Relaxed structures from a DFT study of the reaction Si-CH3 + HBr → Si-Br + CH4 of one molecule with one Si-CH3 bond in hydrogenated amorphous silicon carbonitride (SiCN:H) with 39% H (modelled as Si36N22C28H54)

They can include metastable forms, forms that only their symmetry keeps from distorting, and reference structures, such as a clean host or a free molecule. Many lattices were held, and may come from another functional. Learned potentials proposed many of the starting structures, and made any amorphous part.

A cell of the film after the gas was taken out (28 C, 54 H, 22 N and 36 Si atoms), relaxed in r2SCAN+rVV10:
140
Lattice="11.2074 -0.1609 0 -0.1613 11.5685 -0.4409 -0.002 -0.445 11.0987" pbc="T T T"
C 5.539 8.345 -0.253
C 0.997 7.967 -0.188
Si 3.725 2.14 -0.017
H 0.085 8.51 0.102
N 3.328 3.825 0.231
N 8.123 6.819 0.19
N 6.535 10.957 0.247
C 5.623 2.386 0.347
Si 4.65 6.852 0.409
Si 7.448 5.261 0.545
H 6.262 0.296 0.733
N 5.7 5.456 0.701
H 1.525 7.64 0.702
H 10.063 10.603 0.695
N 9.055 10.553 0.814
Si 2.858 11.025 0.848
H 8.549 7.301 0.978
Si 5.794 9.644 1.009
Si 4.869 3.988 1.077
H 5.898 1.811 1.241
N 3.194 1.19 1.329
H 0.636 11.26 1.422
N 4.288 10.227 1.67
H 3.023 8.079 1.759
H 0.37 2.194 1.898
C 3.681 7.23 1.936
N 7.056 9.097 2.043
C 1.419 10.734 1.977
H 1.127 9.68 2.067
C 8.089 4.647 2.191
H 9.184 4.629 2.239
H 3.068 6.354 2.171
H 7.737 3.621 2.374
Si 8.56 9.872 2.366
H 0.556 4.726 2.544
H 6.895 8.247 2.579
H 10.446 10.973 2.613
H 9.512 8.769 2.684
C 4.273 3.617 2.78
H 4.291 7.474 2.803
Si 3.488 1.921 2.939
H 3.553 4.403 3.036
H 7.717 5.271 3.014
H 5.755 1.239 3.323
Si 0.468 2.518 3.348
Si 4.473 10.722 3.34
N 0.495 4.239 3.432
H 5.058 3.644 3.538
C 4.803 0.96 3.794
H 1.293 7.213 3.756
H 5.798 7.444 3.862
N 8.485 10.846 3.914
H 9.421 2.132 3.975
C 2.003 1.742 4.1
Si 1.766 -0.174 4.171
N 10.306 1.69 4.225
H 3.877 6.104 4.155
N 5.825 10.081 4.301
N 2.986 10.517 4.257
Si 10.233 -0.042 4.352
H 7.186 1.912 4.682
C 1.35 6.821 4.782
N 0.241 11.141 4.838
H 5.167 4.7 4.931
Si 0.566 5.113 4.92
H 9.435 5.74 4.963
Si 5.751 8.458 4.954
Si 7.132 11.081 5.019
Si 3.168 6.788 5.234
H 8.204 8.207 5.308
H 0.784 7.523 5.409
Si 5.018 1.28 5.61
C 6.876 1.365 5.582
C 10.061 5.133 5.629
H 9.594 4.147 5.728
C 4.05 8.378 5.779
Si 2.237 2.539 5.851
C 7.339 7.956 5.938
Si 3.42 10.174 5.889
N 1.568 4.154 5.962
H 7.327 4.569 6.04
H 7.285 6.862 6.031
C 4.049 2.651 6.439
Si 4.901 4.383 6.351
H 9.541 1.907 6.557
H 10.056 5.608 6.617
N 4.698 -0.088 6.717
C 3.695 5.807 6.846
H 0.2 2.167 6.891
C 6.732 4.158 6.867
C 7.311 10.66 6.912
Si 0.76 -0.124 6.989
C 1.154 1.677 7.134
Si 7.251 2.352 7.116
C 2.08 10.425 7.159
H 1.637 9.437 7.314
Si 2.081 5.018 7.386
Si 4.208 7.506 7.405
H 10.157 9.723 7.428
C 9.001 1.876 7.511
H 1.111 6.124 7.635
Si 7.206 8.869 7.564
C 10.351 10.785 7.642
H 6.996 4.749 7.751
Si 5.872 -0.165 8.011
N 5.689 8.134 8.037
Si 8.855 0.127 8.22
H 9.544 2.485 8.243
Si 4.47 2.283 8.27
C 6.17 1.604 8.455
H 0.716 8.785 8.733
H 10.792 10.785 8.655
Si 1.602 2.265 8.827
N 2.052 3.964 8.778
N 3.282 8.124 8.785
Si 2.975 11.029 8.769
N 4.669 3.864 8.947
C 4.789 10.596 8.981
H 6.961 6.241 9.158
H 9.141 8.59 9.231
C 3.155 1.325 9.347
H 5.589 4.104 9.304
C 8.065 8.819 9.325
H 7.988 4.07 9.358
Si 4.822 8.786 9.373
H 3.299 6.621 9.656
Si 1.847 8.617 9.672
H 0.483 2.066 9.795
Si 3.317 4.329 9.906
C 8.389 0.454 10.057
Si 7.002 1.871 10.126
Si 7.227 7.323 10.142
H 5.171 -0.352 10.292
C 7.926 3.542 10.319
N 2.39 10.177 10.282
N 3.457 5.917 10.381
H 0.671 6.624 10.369
H 9.297 0.921 10.481
Si 8.021 10.386 10.525
H 8.979 3.309 10.551

A cell of the film after the reaction, with the volatile product taken out (1 Br, 27 C, 51 H, 22 N and 36 Si atoms), relaxed in r2SCAN+rVV10:
137
Lattice="11.5693 0.2679 -0.4327 0.2692 11.4984 0.0281 -0.4302 0.0328 11.6362" pbc="T T T"
H 6.993 11.615 -0.206
Si 4.529 1.342 -0.043
N 2.371 6.881 -0.013
C 7.824 11.068 0.265
H 8.211 3.409 0.431
Br 5.608 7.014 0.356
Si 8.759 0.993 0.463
N 4.907 2.989 0.543
H 0.347 3.466 0.716
H 0.402 5.372 0.699
C 0.132 2.422 0.929
H 11.344 8.474 0.873
H 3.484 9.774 0.871
C 7.957 2.602 1.138
Si 3.366 3.675 1.092
H 4.752 10.817 1.216
Si 1.712 1.512 1.343
H 10.965 2.715 1.297
Si 3.552 6.799 1.26
C 0.663 8.85 1.285
C 5.009 0.259 1.38
Si 0.288 10.685 1.35
C 10.11 0.305 1.709
Si 6.22 3.086 1.711
H 10.648 1.2 2.05
Si 6.937 11.02 1.97
N 1.729 11.423 1.999
H 8.527 2.852 2.052
H 6.371 4.513 2.101
C 3.314 5.197 2.115
C 2.853 2.407 2.423
H 3.948 8.949 2.471
H 11.498 6.848 2.572
H 4.231 5.058 2.713
C 3.397 8.02 2.66
H 6.13 8.84 2.722
Si 4.259 1.235 2.755
Si 1.57 8.434 2.872
N 7.728 0.369 3.116
N 5.658 2.211 3.13
N 6.316 9.78 3.065
H 9.577 9.768 3.441
Si 9.622 11.252 3.38
C 0.842 6.869 3.535
Si 2.051 5.458 3.594
Si 2.066 11.313 3.678
H 5.557 6.737 3.808
N 1.401 9.758 3.981
Si 6.815 1.427 4.147
Si 2.034 2.631 4.062
N 1.082 4.082 4.06
C 3.868 11.558 4.093
Si 4.231 7.293 4.214
N 0.984 1.24 4.293
H 7.271 3.604 4.418
Si 5.316 10.345 4.405
H 0.563 6.996 4.591
N 7.662 2.75 4.817
H 10.707 5.689 4.833
N 3.272 5.887 4.81
H 1.113 9.481 4.907
N 10.483 11.699 4.947
Si 11.318 1.554 5.055
N 10.44 3.055 5.066
H 5.387 4.394 5.129
C 5.861 0.349 5.313
C 4.677 8.778 5.328
Si -0.08 4.183 5.399
H 9.479 8.637 5.381
Si 4.109 1.031 5.619
C 3.174 2.745 5.598
Si 4.006 4.503 5.664
H 8.545 5.575 5.735
Si 8.9 3.104 5.948
H 3.795 9.088 5.907
H 5.434 8.436 6.052
H 8.293 9.71 6.128
H 6.472 0.185 6.209
C 9.296 9.284 6.245
H 1.488 10.114 6.396
Si 10.606 10.602 6.386
C 8.628 4.847 6.549
H 0.75 8.492 6.479
N 0.882 4.177 6.84
C 0.747 9.497 6.925
N 0.682 1.417 6.955
Si 1.852 2.746 7.03
H 1.435 5.026 6.974
N 3.762 0.259 7.111
H 7.693 4.88 7.122
H 9.3 8.654 7.142
H 9.438 5.172 7.213
H 4.462 10.834 7.176
N 8.472 2.07 7.332
N 4.011 4.913 7.34
H 7.512 2.415 7.479
H 4.145 5.885 7.604
H 5.444 2.873 8.13
H 7.129 10.982 8.12
C 10.579 11.477 8.075
Si 0.277 0.815 8.51
H 2.837 8.621 8.48
Si 8.756 0.898 8.577
C 2.762 2.59 8.643
Si 4.267 3.703 8.55
Si 1.619 9.481 8.574
Si 3.244 0.754 8.66
H 11.265 5.001 8.87
H 0.763 6.08 8.862
N 7.702 11.308 8.894
C 1.999 11.242 9.056
H 10.851 6.677 9.323
H 9.222 8.599 9.326
H 5.526 1.084 9.482
C 0.101 5.692 9.642
Si 10.851 10.333 9.6
N 0.132 2.147 9.686
H 4.598 4.374 9.822
N 0.567 8.864 9.843
C 4.617 0.677 9.933
H 6.604 9.254 10.013
C 9.353 9.34 10.131
H 8.459 2.636 10.241
Si 1.731 2.669 10.211
H 5.111 11.116 10.163
C 8.941 1.65 10.334
Si 7.721 10.205 10.274
Si 10.741 1.814 10.6
H 3.532 9.428 10.837
Si 1.854 11.247 10.884
H 9.612 8.766 11.027
Si 0.998 5.504 11.247
N 1.951 4.052 11.275
C -0.009 11.269 11.251
C 2.259 1.357 11.419
Si 1.306 8.513 11.406
C 2.699 9.711 11.49

A cell of the film with the gas or its products, at a minimum along the reaction's path (1 Br, 28 C, 55 H, 22 N and 36 Si atoms), relaxed in r2SCAN+rVV10:
142
Lattice="11.2074 -0.1609 0 -0.1613 11.5685 -0.4409 -0.002 -0.445 11.0987" pbc="T T T"
C 5.512 8.306 -0.276
Si 3.689 2.09 -0.056
C 1.083 7.976 -0.116
H 0.127 8.472 0.113
N 3.288 3.776 0.181
N 8.055 6.767 0.21
N 6.518 10.918 0.225
C 5.579 2.329 0.318
Si 4.625 6.808 0.377
Si 7.398 5.199 0.54
H 6.241 0.256 0.708
N 5.656 5.4 0.671
H 10.05 10.573 0.672
H 1.639 7.824 0.802
N 9.042 10.522 0.793
Si 2.841 10.975 0.814
Si 4.823 3.937 1.041
H 8.547 7.23 0.968
Si 5.778 9.603 0.982
H 5.84 1.754 1.216
N 3.166 1.14 1.295
H 0.621 11.194 1.396
N 4.274 10.186 1.642
H 0.346 2.079 1.862
C 3.71 7.172 1.935
H 3.096 8.065 1.853
C 1.409 10.674 1.947
N 7.043 9.059 2.013
H 1.121 9.62 2.042
H 9.13 4.525 2.21
C 8.035 4.572 2.181
H 3.07 6.313 2.161
Si 8.546 9.835 2.338
H 7.66 3.555 2.367
H 0.539 4.634 2.429
H 6.896 8.196 2.53
H 10.445 10.968 2.579
C 4.224 3.571 2.741
H 9.502 8.735 2.656
H 4.388 7.332 2.771
Si 3.475 1.864 2.903
H 3.481 4.34 2.985
H 7.689 5.204 3.008
H 5.755 1.194 3.291
Si 0.475 2.446 3.298
N 0.583 4.163 3.328
Si 4.47 10.677 3.312
H 5.004 3.619 3.502
H 1.383 7.156 3.653
Si 1.596 11.332 3.698
C 4.802 0.916 3.76
H 5.833 7.401 3.845
N 8.482 10.811 3.885
H 9.43 2.119 3.983
C 1.999 1.672 4.064
H 3.964 6.051 4.125
N 10.313 1.664 4.214
N 2.983 10.463 4.226
Si 10.228 -0.072 4.325
N 5.827 10.041 4.274
H 9.478 5.499 4.507
H 7.189 1.869 4.661
C 1.415 6.765 4.681
Si 0.61 5.067 4.798
N 0.232 11.087 4.807
H 5.211 4.621 4.88
Si 5.773 8.42 4.93
Si 7.133 11.04 4.995
Si 3.22 6.742 5.173
H 0.836 7.472 5.29
H 8.225 8.176 5.298
C 10.061 5.142 5.364
Si 5.017 1.233 5.578
C 6.874 1.321 5.559
H 9.627 4.192 5.695
C 4.065 8.335 5.746
Si 2.234 2.479 5.799
N 1.575 4.106 5.884
C 7.358 7.917 5.922
Si 3.419 10.124 5.857
H 7.355 4.519 6.027
H 7.314 6.822 6.01
H 9.932 5.867 6.171
Si 4.931 4.324 6.301
C 4.047 2.607 6.401
H 9.539 1.869 6.544
N 4.693 -0.134 6.685
H 0.192 2.122 6.832
C 6.746 4.109 6.845
C 3.737 5.757 6.785
C 7.309 10.615 6.891
Si 0.751 -0.172 6.957
C 1.144 1.635 7.087
Si 7.251 2.303 7.098
C 2.073 10.373 7.124
Si 2.144 4.946 7.289
H 1.626 9.387 7.285
Si 4.218 7.461 7.369
H 10.162 9.678 7.437
C 8.999 1.832 7.498
H 1.207 6.114 7.489
Si 7.212 8.822 7.549
C 10.351 10.746 7.628
H 6.996 4.701 7.732
Si 5.866 -0.212 7.981
N 5.69 8.088 8.011
H -0.015 5.916 8.105
Si 8.851 0.086 8.204
Si 4.462 2.237 8.236
H 9.532 2.451 8.229
C 6.158 1.556 8.429
H 10.801 10.768 8.637
N 2.056 3.936 8.703
N 3.279 8.072 8.745
H 0.711 8.69 8.719
Si 2.964 10.987 8.73
Si 1.586 2.236 8.774
N 4.662 3.818 8.914
Br 9.991 5.624 8.921
C 4.777 10.551 8.946
H 6.923 6.194 9.161
H 9.123 8.537 9.232
C 3.134 1.284 9.301
H 7.873 4.005 9.346
H 5.579 4.054 9.278
Si 4.813 8.742 9.34
C 8.05 8.775 9.32
H 3.287 6.577 9.618
H 0.466 2.068 9.743
Si 1.854 8.569 9.653
Si 3.304 4.287 9.862
C 8.37 0.41 10.038
Si 6.969 1.814 10.111
Si 7.199 7.28 10.136
N 2.383 10.139 10.241
H 5.157 -0.399 10.26
C 7.865 3.485 10.311
N 3.438 5.873 10.344
H 9.271 0.884 10.469
H 8.932 3.279 10.492
Si 8.005 10.344 10.506
H 0.84 6.546 10.576

A cell of the film with the gas or its products, at a minimum along the reaction's path (1 Br, 28 C, 55 H, 22 N and 36 Si atoms), relaxed in r2SCAN+rVV10:
142
Lattice="11.2074 -0.1609 0 -0.1613 11.5685 -0.4409 -0.002 -0.445 11.0987" pbc="T T T"
C 5.56 8.237 -0.152
C 1.002 7.861 -0.106
Si 3.721 2.029 0.073
H 0.11 8.431 0.198
N 3.317 3.713 0.331
N 8.114 6.692 0.302
N 6.495 10.854 0.251
C 5.617 2.285 0.426
Si 4.657 6.751 0.509
Si 7.429 5.125 0.608
N 5.69 5.348 0.803
H 1.531 7.512 0.774
H 10.015 10.907 0.799
H 6.311 0.211 0.895
N 9.029 10.683 0.892
Si 2.87 10.906 0.939
H 8.489 7.178 1.111
Si 5.825 9.553 1.089
Si 4.861 3.879 1.171
H 5.893 1.707 1.318
N 3.186 1.074 1.42
H 0.601 10.899 1.51
H 3.026 7.986 1.841
N 4.319 10.126 1.764
C 3.682 7.138 2.031
H 0.265 2.132 2.068
N 7.14 9.071 2.105
C 1.456 10.537 2.083
H 7.591 3.267 2.171
H 9.114 4.145 2.175
C 8.027 4.277 2.167
H 1.314 9.46 2.242
H 3.065 6.263 2.268
H 10.258 6.867 2.283
Si 8.602 9.932 2.414
H 0.38 4.683 2.724
H 6.978 8.273 2.716
H 9.698 8.992 2.665
H 10.509 11.206 2.686
C 4.263 3.507 2.87
H 4.288 7.39 2.898
Si 3.482 1.812 3.026
H 3.539 4.293 3.117
H 7.723 4.774 3.094
C 9.759 6.707 3.243
H 8.698 6.946 3.154
H 5.754 1.154 3.41
Si 4.492 10.623 3.431
Si 0.45 2.447 3.511
H 9.837 5.668 3.543
H 5.043 3.536 3.632
N 0.508 4.176 3.593
Si 1.6 11.273 3.812
C 4.806 0.862 3.883
H 1.311 7.126 3.917
H 5.839 7.37 3.937
H 10.2 7.355 3.996
N 8.514 10.83 3.997
C 1.999 1.635 4.187
H 3.893 6.003 4.245
N 2.999 10.416 4.347
H 9.47 2.235 4.422
N 5.859 9.99 4.38
Si 10.248 -0.03 4.486
N 10.335 1.703 4.496
H 7.193 1.82 4.767
C 1.39 6.738 4.941
N 0.241 11.04 4.929
H 5.163 4.577 5.004
Si 5.789 8.371 5.044
Si 0.679 5.018 5.065
Si 7.154 11.004 5.106
Si 3.223 6.689 5.346
H 8.237 8.12 5.414
H 0.84 7.43 5.59
Si 5.03 1.179 5.699
C 6.883 1.278 5.669
Si 2.266 2.414 5.95
C 4.088 8.282 5.874
C 7.366 7.867 6.034
Si 3.434 10.073 5.977
N 1.659 4.055 6.061
H 7.309 4.441 6.092
H 7.321 6.773 6.118
Br 9.921 5.018 6.21
Si 4.915 4.272 6.428
C 4.063 2.541 6.533
H 9.556 1.869 6.663
N 4.712 -0.193 6.796
C 6.731 4.057 6.941
C 3.75 5.708 6.947
H 0.213 2.073 6.97
C 7.329 10.567 6.998
Si 0.768 -0.226 7.08
C 1.162 1.579 7.225
Si 7.258 2.259 7.205
C 2.089 10.32 7.243
H 1.645 9.332 7.398
Si 2.142 4.923 7.501
Si 4.251 7.409 7.505
H 10.165 9.632 7.537
C 9.006 1.793 7.605
H 1.183 6.036 7.734
Si 7.235 8.776 7.661
C 10.361 10.696 7.737
H 7.003 4.678 7.801
Si 5.881 -0.268 8.092
N 5.721 8.042 8.141
Si 8.866 0.048 8.297
Si 4.474 2.178 8.363
H 9.527 2.401 8.353
C 6.168 1.499 8.531
H 0.74 8.673 8.81
H 10.8 10.708 8.751
Si 1.607 2.165 8.919
N 2.071 3.861 8.876
N 3.309 8.016 8.877
Si 2.98 10.923 8.855
N 4.677 3.75 9.056
C 4.79 10.496 9.056
H 7.002 6.154 9.236
H 9.167 8.511 9.343
C 3.155 1.218 9.435
H 5.602 4 9.39
H 7.927 3.984 9.376
C 8.09 8.732 9.435
Si 4.842 8.692 9.472
H 3.312 6.514 9.749
Si 1.866 8.504 9.756
H 0.486 1.972 9.884
Si 3.327 4.221 10.013
C 8.384 0.387 10.118
Si 6.993 1.779 10.192
Si 7.249 7.219 10.241
C 7.893 3.461 10.339
H 5.178 -0.451 10.365
H 0.645 6.534 10.444
N 2.404 10.064 10.371
N 3.465 5.813 10.479
H 9.288 0.847 10.555
H 8.954 3.248 10.552
Si 8.01 10.336 10.582

A cell of the film after the reaction, with the volatile product taken out (1 Br, 27 C, 51 H, 22 N and 36 Si atoms), relaxed in r2SCAN+rVV10:
137
Lattice="11.2074 -0.1609 0 -0.1613 11.5685 -0.4409 -0.002 -0.445 11.0987" pbc="T T T"
C 5.555 8.249 -0.159
C 1.007 7.867 -0.104
Si 3.735 2.044 0.074
H 0.098 8.412 0.19
N 3.339 3.729 0.319
N 8.135 6.722 0.284
N 6.551 10.859 0.338
C 5.632 2.289 0.438
Si 4.664 6.757 0.501
Si 7.46 5.164 0.638
H 6.281 0.2 0.83
N 5.71 5.36 0.796
H 1.534 7.53 0.783
H 10.08 10.506 0.786
N 9.072 10.464 0.906
Si 2.872 10.926 0.938
H 8.555 7.204 1.074
Si 5.812 9.547 1.103
Si 4.879 3.892 1.167
H 5.905 1.713 1.333
N 3.202 1.092 1.42
H 0.647 11.137 1.511
H 3.031 7.986 1.84
N 4.305 10.134 1.761
H 0.342 2.092 2.009
C 3.689 7.138 2.024
N 7.076 9.001 2.137
C 1.436 10.624 2.068
H 1.156 9.566 2.161
C 8.109 4.547 2.277
H 9.203 4.479 2.289
H 3.075 6.261 2.259
H 7.722 3.539 2.485
Si 8.575 9.785 2.457
H 0.398 4.635 2.641
H 6.918 8.152 2.675
H 10.47 10.962 2.696
H 9.546 8.699 2.776
C 4.276 3.523 2.868
H 4.295 7.387 2.892
Si 3.499 1.825 3.028
H 3.55 4.307 3.113
H 7.803 5.193 3.11
H 5.768 1.148 3.414
Si 4.489 10.629 3.431
Si 0.473 2.413 3.456
N 0.546 4.142 3.516
H 5.056 3.557 3.63
H 1.319 7.132 3.844
Si 1.613 11.289 3.819
C 4.816 0.867 3.885
H 5.808 7.358 3.951
N 8.502 10.761 4.002
C 2.014 1.642 4.189
H 9.449 2.118 4.223
H 3.909 6.012 4.244
N 3.001 10.422 4.348
N 10.326 1.621 4.371
N 5.841 9.992 4.39
Si 10.243 -0.113 4.454
H 7.2 1.82 4.775
C 1.387 6.736 4.867
N 0.252 11.041 4.928
H 5.159 4.591 5.022
Si 0.678 5.015 4.974
Si 5.772 8.37 5.043
Si 7.149 10.99 5.111
Si 3.209 6.7 5.326
H 8.22 8.094 5.401
H 0.808 7.412 5.507
Si 5.034 1.184 5.702
C 6.891 1.272 5.675
Si 2.256 2.427 5.943
Br 9.828 5.115 5.882
C 4.071 8.289 5.873
N 1.608 4.061 6.041
C 7.348 7.864 6.029
Si 3.435 10.082 5.981
H 7.301 4.444 6.099
H 7.284 6.771 6.125
Si 4.906 4.281 6.445
C 4.058 2.549 6.533
H 9.555 1.848 6.663
N 4.714 -0.183 6.809
C 3.714 5.716 6.937
H 0.208 2.077 6.977
C 6.728 4.058 6.952
C 7.327 10.567 7.004
Si 0.77 -0.219 7.079
C 1.161 1.586 7.223
Si 7.264 2.261 7.21
C 2.094 10.332 7.249
H 1.649 9.344 7.403
Si 2.101 4.932 7.481
Si 4.228 7.416 7.5
H 10.17 9.63 7.524
C 9.012 1.789 7.613
H 1.124 6.032 7.715
Si 7.224 8.775 7.655
C 10.365 10.693 7.735
H 7.012 4.672 7.814
Si 5.888 -0.26 8.103
N 5.706 8.043 8.132
Si 8.87 0.039 8.312
Si 4.482 2.183 8.363
H 9.541 2.402 8.351
C 6.181 1.508 8.548
H 10.807 10.697 8.747
H 0.732 8.691 8.82
Si 1.612 2.172 8.917
N 2.066 3.871 8.864
N 3.298 8.03 8.877
Si 2.987 10.933 8.861
N 4.68 3.767 9.035
C 4.802 10.502 9.074
H 6.977 6.147 9.248
H 9.157 8.493 9.322
C 3.164 1.23 9.437
H 5.601 4.011 9.385
H 7.979 3.98 9.446
C 8.082 8.725 9.417
Si 4.838 8.693 9.468
H 3.314 6.527 9.747
Si 1.861 8.52 9.761
H 0.494 1.975 9.884
Si 3.33 4.233 9.996
C 8.401 0.361 10.15
Si 7.013 1.776 10.218
Si 7.244 7.227 10.232
H 5.184 -0.444 10.384
C 7.93 3.45 10.406
H 0.676 6.53 10.446
N 2.402 10.08 10.373
N 3.473 5.821 10.47
H 9.308 0.829 10.575
H 8.987 3.224 10.626
Si 8.038 10.292 10.616

A cell of the film with the gas or its products, at a minimum along the reaction's path (1 Br, 28 C, 55 H, 22 N and 36 Si atoms), relaxed in r2SCAN+rVV10:
142
Lattice="11.5256 -0.1591 -0.205 -0.1579 11.5632 0.3042 -0.2046 0.3051 11.4798" pbc="T T T"
H 8.855 4.179 -0.007
H 10.504 9.026 0.158
H 0 3.524 0.313
C 5.865 3.833 0.271
C 5.542 7.593 0.338
Si 0.425 8.762 0.27
Si 5.928 1.982 0.374
H 8.143 1.169 0.505
H 1.457 6.561 0.479
H 4.866 4.185 0.565
H 5.347 6.567 0.687
Si 10.739 5.543 0.772
H 6.592 4.313 0.937
C -0.044 4.001 1.301
N 2.238 2.088 1.535
H 10.686 3.303 1.639
N 5.701 10.37 1.569
N 1.244 9.407 1.679
Si 2.948 9.679 1.685
H 2.595 4.621 1.807
Si 5.622 8.646 1.925
N 5.605 1.482 1.977
H 8.97 6.108 2.036
H 7.875 8.422 2.08
H 10.043 9.004 2.069
Si 1.551 3.619 2.174
N 9.978 6.195 2.185
H 3.618 7.363 2.277
H 4.96 2.18 2.352
H 1.47 6.335 2.637
N 3.343 11.157 2.57
C 3.898 8.352 2.688
Si 5.078 11.422 2.745
H 0.021 0.511 2.82
Si 2.48 0.882 2.803
H 7.57 5.384 2.834
N 7.111 8.377 2.756
H 4.668 4.835 3.066
C 10.452 8.925 3.082
H 6.705 2.771 3.271
Si 0.625 9.736 3.287
H 8.289 0.948 3.397
Si 10.263 7.135 3.612
C 0.719 11.605 3.635
H 9.055 3.535 3.65
H 9.824 9.568 3.703
Si 1.489 5.847 4.04
N 3.326 1.761 4.089
C 1.221 3.957 4.111
C 6.259 2.893 4.258
Si 7.907 5.541 4.277
H 0.705 0.183 4.409
Si 5.262 4.45 4.376
Si 3.14 8.224 4.425
Si 7.603 8.564 4.393
Si 7.638 0.149 4.472
N 1.485 8.78 4.458
C 5.653 11.337 4.466
Si 5.016 1.466 4.625
C 9.048 3.99 4.658
C 8.742 7.139 4.673
N 2.874 6.509 4.844
C -0.021 6.451 4.95
N 8.216 10.148 4.887
Si 10.989 4.431 4.988
N 6.329 5.664 4.998
Si 2.553 3.008 5.155
N 6.206 8.407 5.346
Si 7.667 2.901 5.537
H 10.584 9.634 5.574
H 8.89 10.079 5.647
C 4.024 4.093 5.686
H 9.102 7.074 5.708
Si 5.412 9.904 5.71
N 7.769 1.156 5.943
Si 0.731 7.986 5.851
C 3.745 9.232 5.891
H 2.98 10.002 5.958
Si 6.032 6.907 6.165
Si 3.356 5.653 6.315
H 2.348 11.43 6.291
C 4.874 1.424 6.407
H 11.297 3.954 6.357
C 11.042 9.047 6.369
Si 3.177 0.777 6.938
H 0.986 1.955 6.893
C 2.036 2.278 6.884
Si 6.443 0.728 7.045
Si 5.049 3.194 6.97
N 4.518 6.74 6.973
H 10.26 8.622 7.002
C 6.89 3.671 7.068
H 7.031 4.749 7.099
H 7.105 6.825 7.193
N 1.859 7.8 7.226
H 0.105 9.901 7.184
Si 3.576 8.152 7.389
C 6.06 10.479 7.35
N 2.313 5.061 7.584
H 6.956 9.908 7.624
H 7.287 3.269 8.001
H 1.327 7.674 8.085
H 1.85 5.745 8.167
Si 2.539 3.48 8.285
N 4.233 3.128 8.503
N 6.332 1.345 8.681
Si 4.913 10.323 8.794
H 9.018 11.289 8.818
N 4.143 8.748 8.93
C 3.454 11.581 8.873
Si 4.631 1.567 9.161
Br 8.582 8.218 9.153
H 9.53 1.279 9.298
C 9.051 0.302 9.436
H 1.008 8.925 9.415
H -0.129 10.251 9.581
Si 7.265 0.547 9.891
C 0.748 9.78 10.043
C 1.981 3.457 10.116
H 9.435 5.238 10.086
H 0.883 3.454 10.196
H 9.331 8.787 10.248
Si 2.204 10.947 10.218
C 6.008 10.613 10.296
H 2.308 4.456 10.458
H 9.423 11.335 10.543
H 0.203 6.933 10.566
N 1.638 0.712 10.739
H 5.848 4.478 10.726
H 2.902 7.301 10.685
Si 3.905 8.4 10.653
H 6.465 9.705 10.689
H 0.631 0.703 10.857
C 4.359 1.425 10.967
C 9.107 5.417 11.117
H 8.318 6.174 11.078
N 7.197 1.563 11.295
Si 2.532 2.054 11.322
H 6.303 7.84 11.299
C 3.289 10.004 11.393
Si 4.753 11.122 11.543
C 0.248 7.179 11.64
